Relaxed point defects in Zn2Ti3O8 (P63mc)

Each is one defect in a periodic cell, named by the atoms that it adds and removes. Nearby atoms may have rearranged, and its site needn't be the most stable one. Unless it was free, the lattice is the bulk crystal's, which may come from another functional.

Pr in place of one Ti atom (O48PrTi17Zn12, charge -1), loosely relaxed in r2SCAN:
78
Lattice="-8.8744 -5.1236 0 0 -10.2472 0 -5.9162 0 9.3368" pbc="T T T"
Zn -2.808 -1.787 0.16
O -2.983 -10.102 0.411
O -4.566 -2.629 0.411
O -7.258 -12.934 0.54
O -8.845 -10.126 0.496
O -7.502 -7.795 0.49
O -1.612 -7.795 0.477
O -4.271 -7.748 0.542
O -5.901 -4.967 0.469
O -1.203 -2.731 0.481
O -5.89 -10.279 0.579
O -2.916 -5.163 0.602
O -8.832 -5.139 0.613
Ti -4.351 -4.281 1.534
Ti -5.938 -11.936 1.648
Ti -7.336 -9.425 1.594
Ti -4.44 -9.439 1.618
Ti -1.403 -9.407 1.59
Ti -8.828 -6.814 1.628
Ti -1.449 -4.357 1.646
Ti -2.987 -6.807 1.673
Ti -7.407 -4.298 1.668
O -4.458 -11.1 2.533
O -5.889 -8.627 2.543
O -10.316 -5.991 2.486
O -2.921 -3.452 2.487
O -8.878 -13.742 2.576
O -10.38 -11.108 2.596
O -7.328 -11.093 2.565
O -7.407 -5.98 2.567
O -4.373 -5.921 2.559
O -5.869 -3.433 2.633
O -8.841 -8.578 2.668
O -2.931 -8.568 2.651
Zn -5.912 -6.872 3.603
Zn -2.938 -1.701 3.599
Zn -8.934 -11.92 3.739
Zn -5.888 -3.431 4.649
Zn -11.822 -13.584 4.695
Zn -8.943 -8.593 4.702
O -7.292 -7.632 5.102
O -4.645 -7.595 5.082
O -10.536 -7.549 5.087
O -5.979 -5.319 5.063
O -11.828 -5.244 5.097
O -7.522 -2.491 5.087
O -4.295 -2.413 5.057
O -10.164 -12.765 5.225
O -8.816 -10.438 5.228
O -5.94 -10.222 5.222
O -8.908 -5.12 5.227
O -11.879 -10.22 5.389
Ti -7.326 -11.118 6.238
Ti -11.908 -8.536 6.237
Ti -7.481 -5.971 6.225
Ti -4.479 -5.926 6.234
Ti -8.844 -3.473 6.246
Ti -4.485 -0.775 6.22
Ti -5.992 -8.573 6.265
Ti -10.362 -5.916 6.263
Pr -10.4 -11.071 7.115
O -13.435 -14.533 7.204
O -13.362 -9.368 7.189
O -7.391 -9.443 7.231
O -8.922 -6.721 7.206
O -7.392 -4.374 7.18
O -10.311 -4.251 7.23
O -5.821 -1.669 7.175
O -6.075 -6.864 7.288
O -11.889 -6.677 7.286
O -12.359 -12.049 7.399
O -10.544 -8.889 7.403
O -8.456 -12.195 7.473
Zn -5.957 -3.4 8.226
Zn -11.937 -13.8 8.279
Zn -8.81 -8.389 8.283
Zn -11.809 -6.86 9.245
Zn -5.887 -6.86 9.249

Pr in place of one Ti atom (O48PrTi17Zn12, charge +1), loosely relaxed in r2SCAN:
78
Lattice="-8.8744 -5.1236 0 0 -10.2472 0 -5.9162 0 9.3368" pbc="T T T"
Zn -2.771 -1.9 0.305
O -4.251 -7.851 0.439
O -5.883 -4.989 0.446
O -1.145 -2.797 0.449
O -4.608 -2.592 0.445
O -7.236 -12.937 0.541
O -8.805 -10.152 0.479
O -3.023 -10.175 0.45
O -7.458 -7.84 0.486
O -1.575 -7.799 0.478
O -5.896 -10.309 0.634
O -8.818 -5.178 0.561
O -2.916 -5.19 0.584
Ti -1.41 -9.487 1.528
Ti -7.362 -9.476 1.631
Ti -8.771 -6.851 1.566
Ti -2.924 -6.834 1.631
Ti -4.372 -4.359 1.556
Ti -1.458 -4.36 1.603
Ti -7.418 -4.322 1.617
Ti -5.93 -11.992 1.743
Ti -4.443 -9.407 1.734
O -10.298 -6.034 2.421
O -2.925 -3.451 2.438
O -8.882 -13.816 2.543
O -7.403 -6.001 2.538
O -4.37 -5.98 2.513
O -10.364 -11.131 2.57
O -7.359 -11.123 2.611
O -4.488 -11.1 2.608
O -5.902 -8.635 2.569
O -2.92 -8.585 2.632
O -8.835 -8.613 2.66
O -5.896 -3.477 2.655
Zn -2.936 -1.654 3.532
Zn -8.941 -12.103 3.61
Zn -5.937 -6.846 3.598
Zn -8.928 -8.446 4.613
Zn -11.824 -13.578 4.691
Zn -6.082 -3.354 4.67
O -4.665 -7.621 5.029
O -10.566 -7.452 4.951
O -10.153 -12.761 5.092
O -7.288 -7.6 5.114
O -5.954 -5.257 5.072
O -11.906 -5.242 5.096
O -4.385 -2.476 5.065
O -7.619 -12.489 5.156
O -11.958 -10.209 5.155
O -8.905 -5.046 5.248
O -6.032 -10.262 5.323
O -9.338 -9.961 5.853
Ti -11.927 -8.568 5.935
Ti -4.387 -5.994 6.11
Ti -6.034 -8.559 6.231
Ti -10.318 -5.924 6.224
Ti -4.459 -0.742 6.221
Ti -7.422 -5.811 6.258
Ti -9.019 -3.348 6.276
Ti -7.322 -11.149 6.571
O -10.004 -9.012 6.819
O -7.351 -4.22 7.143
O -12.271 -12.165 7.235
O -4.562 -9.446 7.197
O -11.835 -6.828 7.217
O -8.902 -6.633 7.211
O -10.38 -4.258 7.203
O -13.019 -9.459 7.256
O -6.026 -6.801 7.254
O -5.857 -1.687 7.291
O -7.293 -9.399 7.368
O -8.685 -12.12 7.558
Pr -10.666 -10.884 7.924
Zn -5.774 -3.518 8.21
Zn -11.959 -13.84 8.271
Zn -8.683 -8.26 8.264
Zn -11.782 -6.882 9.194
Zn -5.843 -6.878 9.2

Pr in place of one Ti atom (O48PrTi17Zn12, charge +3), loosely relaxed in r2SCAN:
78
Lattice="-8.8744 -5.1236 0 0 -10.2472 0 -5.9162 0 9.3368" pbc="T T T"
O -3.089 -10.099 0.442
O -7.536 -7.823 0.398
O -4.29 -7.801 0.45
Zn -2.816 -1.784 0.371
O -8.85 -10.105 0.451
O -1.618 -7.779 0.481
O -5.918 -4.969 0.465
O -1.245 -2.743 0.462
O -4.615 -2.552 0.521
O -7.245 -12.893 0.569
O -8.85 -5.103 0.558
O -2.967 -5.134 0.586
O -5.953 -10.284 0.673
Ti -8.824 -6.786 1.512
Ti -7.395 -9.425 1.626
Ti -1.433 -9.413 1.568
Ti -3.009 -6.78 1.618
Ti -4.388 -4.275 1.558
Ti -1.502 -4.344 1.63
Ti -7.449 -4.291 1.653
Ti -5.999 -11.953 1.825
Ti -4.484 -9.379 1.764
O -10.343 -5.995 2.402
O -5.959 -8.559 2.548
O -7.45 -5.987 2.528
O -4.395 -5.924 2.548
O -2.945 -3.454 2.516
O -8.914 -13.767 2.569
O -10.419 -11.1 2.566
O -7.421 -11.061 2.64
O -8.867 -8.541 2.591
O -2.961 -8.545 2.636
O -4.528 -11.047 2.651
O -5.933 -3.451 2.691
Zn -2.943 -1.634 3.504
Zn -8.975 -12.018 3.643
Zn -5.936 -6.791 3.579
Zn -8.857 -8.298 4.498
Zn -11.826 -13.639 4.661
Zn -6.046 -3.429 4.7
O -10.528 -7.472 4.932
O -4.657 -7.664 5.001
O -10.19 -12.78 5.095
O -8.965 -10.212 5.124
O -7.249 -7.56 5.113
O -11.892 -5.286 5.107
O -5.903 -5.302 5.14
O -4.348 -2.53 5.062
O -7.613 -12.622 5.15
O -6.045 -10.312 5.244
O -8.909 -5.059 5.249
O -10.194 -10.103 5.787
Ti -11.819 -8.337 6.029
Ti -6.143 -8.679 6.197
Ti -10.29 -5.875 6.247
Ti -4.517 -0.757 6.152
Ti -4.55 -6.284 6.26
Ti -7.45 -5.812 6.26
Ti -9.054 -3.324 6.267
Ti -7.367 -11.249 6.486
O -12.638 -9.784 6.842
O -10.081 -9.019 6.904
O -12.205 -12.354 7.201
O -4.646 -9.508 7.175
O -11.85 -6.885 7.224
O -8.899 -6.695 7.194
O -10.382 -4.3 7.231
O -7.378 -4.255 7.175
O -5.867 -1.751 7.211
O -7.421 -9.464 7.256
O -6.008 -6.879 7.301
O -8.752 -12.062 7.494
Pr -10.783 -10.917 8.088
Zn -12.039 -13.95 8.293
Zn -8.708 -8.312 8.313
Zn -6.006 -3.429 8.309
Zn -14.768 -11.983 9.313
Zn -11.831 -6.858 9.268

Pr in place of one Ti atom (O48PrTi17Zn12, atomic moments summing to 0.9 μB), loosely relaxed in r2SCAN:
78
Lattice="-8.8744 -5.1236 0 0 -10.2472 0 -5.9162 0 9.3368" pbc="T T T"
Zn -2.813 -1.788 0.219
O -2.989 -10.098 0.417
O -4.579 -2.625 0.408
O -8.842 -10.123 0.498
O -7.496 -7.792 0.507
O -1.615 -7.794 0.476
O -4.275 -7.746 0.549
O -5.906 -4.963 0.47
O -1.197 -2.728 0.487
O -7.268 -12.932 0.551
O -5.896 -10.28 0.585
O -2.921 -5.161 0.605
O -8.836 -5.133 0.621
Ti -4.36 -4.278 1.54
Ti -5.946 -11.932 1.648
Ti -7.333 -9.418 1.601
Ti -4.448 -9.438 1.631
Ti -1.406 -9.403 1.584
Ti -8.831 -6.81 1.644
Ti -1.452 -4.361 1.64
Ti -2.993 -6.803 1.673
Ti -7.41 -4.297 1.671
O -4.464 -11.102 2.538
O -10.323 -5.988 2.488
O -2.925 -3.446 2.481
O -8.886 -13.731 2.591
O -10.376 -11.108 2.602
O -7.34 -11.095 2.583
O -5.89 -8.628 2.559
O -7.41 -5.975 2.578
O -4.376 -5.915 2.566
O -5.875 -3.43 2.639
O -8.842 -8.583 2.675
O -2.933 -8.562 2.656
Zn -5.911 -6.865 3.594
Zn -2.945 -1.707 3.586
Zn -8.904 -11.941 3.711
Zn -5.883 -3.435 4.642
Zn -11.815 -13.563 4.671
Zn -8.953 -8.622 4.685
O -7.312 -7.645 5.09
O -4.649 -7.606 5.081
O -10.528 -7.544 5.082
O -5.977 -5.321 5.075
O -11.828 -5.223 5.082
O -7.526 -2.492 5.106
O -4.292 -2.416 5.065
O -10.154 -12.717 5.24
O -8.86 -10.483 5.239
O -5.944 -10.249 5.233
O -8.892 -5.106 5.23
O -11.863 -10.234 5.419
Ti -5.972 -8.583 6.242
Ti -11.895 -8.543 6.243
Ti -7.477 -6.005 6.211
Ti -10.35 -5.915 6.226
Ti -4.478 -5.919 6.248
Ti -4.457 -0.781 6.204
Ti -7.282 -11.162 6.303
Ti -8.767 -3.491 6.307
Pr -10.416 -11.073 7.225
O -7.449 -9.456 7.179
O -13.353 -9.369 7.199
O -4.578 -9.416 7.205
O -8.934 -6.704 7.208
O -7.377 -4.39 7.203
O -10.331 -4.191 7.174
O -5.806 -1.676 7.195
O -6.089 -6.885 7.284
O -11.874 -6.662 7.28
O -12.379 -12.062 7.408
O -10.531 -8.88 7.405
O -8.444 -12.206 7.503
Zn -11.954 -13.802 8.292
Zn -8.82 -8.371 8.301
Zn -5.929 -3.412 8.263
Zn -11.809 -6.856 9.246
Zn -5.891 -6.858 9.25

Pr in place of one Ti atom (O48PrTi17Zn12, charge +2, atomic moments summing to 0.9 μB), loosely relaxed in r2SCAN:
78
Lattice="-8.8744 -5.1236 0 0 -10.2472 0 -5.9162 0 9.3368" pbc="T T T"
Zn -2.785 -1.868 0.249
O -4.266 -7.879 0.43
O -5.893 -4.973 0.438
O -1.17 -2.776 0.417
O -8.8 -10.135 0.482
O -3.04 -10.146 0.464
O -7.456 -7.843 0.465
O -1.579 -7.782 0.505
O -8.841 -5.134 0.535
O -4.624 -2.535 0.465
O -7.223 -12.899 0.556
O -2.936 -5.176 0.566
O -5.931 -10.292 0.72
Ti -8.77 -6.819 1.465
Ti -1.436 -9.492 1.573
Ti -2.919 -6.805 1.627
Ti -7.437 -4.308 1.609
Ti -4.386 -4.346 1.553
Ti -1.494 -4.328 1.572
Ti -7.396 -9.468 1.682
Ti -5.944 -11.981 1.821
Ti -4.47 -9.366 1.798
O -10.288 -6.03 2.426
O -2.939 -3.435 2.431
O -7.421 -5.993 2.511
O -4.391 -5.967 2.501
O -8.888 -13.808 2.553
O -10.378 -11.103 2.557
O -8.867 -8.562 2.61
O -5.934 -8.597 2.604
O -7.388 -11.109 2.671
O -4.499 -11.07 2.651
O -2.926 -8.56 2.654
O -5.91 -3.484 2.669
Zn -2.924 -1.63 3.513
Zn -8.954 -12.098 3.608
Zn -5.953 -6.805 3.596
Zn -8.892 -8.185 4.478
Zn -11.818 -13.584 4.711
Zn -6.104 -3.391 4.676
O -4.675 -7.645 5.02
O -10.586 -7.47 4.958
O -10.137 -12.772 5.08
O -11.981 -10.208 5.055
O -7.253 -7.577 5.124
O -11.881 -5.251 5.121
O -5.95 -5.266 5.126
O -4.413 -2.488 5.058
O -7.614 -12.535 5.19
O -6.016 -10.299 5.34
O -8.891 -5.068 5.306
O -9.152 -9.878 5.625
Ti -11.952 -8.577 5.852
Ti -4.351 -6.035 6.06
Ti -6.032 -8.593 6.241
Ti -4.439 -0.756 6.234
Ti -10.321 -5.929 6.273
Ti -7.406 -5.829 6.336
Ti -9.034 -3.336 6.296
Ti -7.292 -11.21 6.584
O -9.897 -9.316 6.591
O -12.16 -12.211 7.138
O -13.437 -14.58 7.213
O -11.829 -6.872 7.211
O -8.915 -6.769 7.2
O -10.369 -4.291 7.24
O -7.356 -4.236 7.206
O -12.892 -9.522 7.275
O -7.325 -9.428 7.346
O -5.976 -6.835 7.276
O -5.826 -1.729 7.302
O -8.783 -12.021 7.515
Pr -10.823 -10.824 8.107
Zn -5.721 -3.564 8.214
Zn -11.963 -13.835 8.28
Zn -8.647 -8.336 8.332
Zn -14.727 -11.998 9.241
Zn -11.777 -6.873 9.196
